Relaxed point defects in KNa3Al4Te6 (C2/m)

Each is one defect in a periodic cell, named by the atoms that it adds and removes. Nearby atoms may have rearranged, and its site needn't be the most stable one. Unless it was free, the lattice is the bulk crystal's, which may come from another functional.

One Al vacancy (Al19K5Na15Te30), relaxed in r2SCAN:
69
Lattice="0 -13.0915 0 10.0755 -13.0915 -8.9421 8.8056 6.5458 8.9203" pbc="T T T"
Te 11.201 -22.482 -7.568
Al 10.168 -15.388 -7.435
Te 7.56 -10.836 -6.689
Te 7.623 -15.481 -6.563
Te 11.391 -17.588 -6.527
Te 11.217 -13.293 -6.425
Na 8.939 -8.825 -4.836
Na 12.498 -11.112 -4.676
Na 8.738 -13.008 -4.641
Na 8.743 -17.585 -4.465
Na 12.523 -15.279 -4.501
Na 5.046 -15.203 -4.477
Na 12.676 -19.529 -4.347
Te 6.377 -8.842 -2.562
Te 10.007 -10.783 -2.454
Te 13.69 -8.912 -2.472
Te 6.19 -17.329 -2.362
Te 9.952 -15.446 -2.379
Te 6.423 -13.099 -2.367
Te 14.047 -13.102 -2.391
Te 10.195 -6.571 -2.428
Te 13.754 -17.306 -2.323
Al 3.972 -8.723 -1.487
Al 7.574 -10.907 -1.354
Al 11.278 -17.484 -1.285
Al 7.529 -15.283 -1.279
Al 15.081 -10.885 -1.32
Al 11.281 -8.744 -1.315
Al 3.765 -4.389 -1.267
Al 15.105 -15.269 -1.213
K 11.29 -13.076 -0.074
K 7.493 -6.598 -0.018
K 15.029 -6.604 0.04
K 3.66 -13.152 0.074
Al 3.724 -8.86 1.039
Al 7.521 -10.911 1.226
Al 15.058 -10.92 1.26
Al 11.272 -8.727 1.255
Al 3.737 -4.46 1.312
Al 11.26 -4.395 1.287
Al 7.496 -2.238 1.286
Al 15.017 -15.388 1.36
Te 8.596 -13.108 2.345
Te 16.141 -13.121 2.303
Te 5.069 -10.821 2.287
Te 12.613 -10.772 2.335
Te 4.741 -6.721 2.336
Te 12.508 -2.273 2.303
Te 8.845 -8.885 2.375
Te 12.341 -6.573 2.411
Te 8.82 -4.288 2.374
Te 5.099 -2.45 2.436
Na 13.989 -4.403 4.246
Na 13.816 -13.074 4.386
Na 6.198 -8.706 4.374
Na 10.017 -2.134 4.441
Na 10.041 -10.99 4.467
Na 6.278 -0.004 4.456
Na 10.019 -6.526 4.608
Na 6.348 -4.469 4.63
Te 11.349 -4.196 6.478
Te 11.505 -0.01 6.501
Te 11.229 -8.891 6.594
Te 7.435 2.539 6.554
Te 7.504 -2.312 6.673
Te 7.932 -6.258 7.114
Al 8.87 4.425 7.853
Al 9.167 -3.986 7.958
K 8.73 0.131 8.825
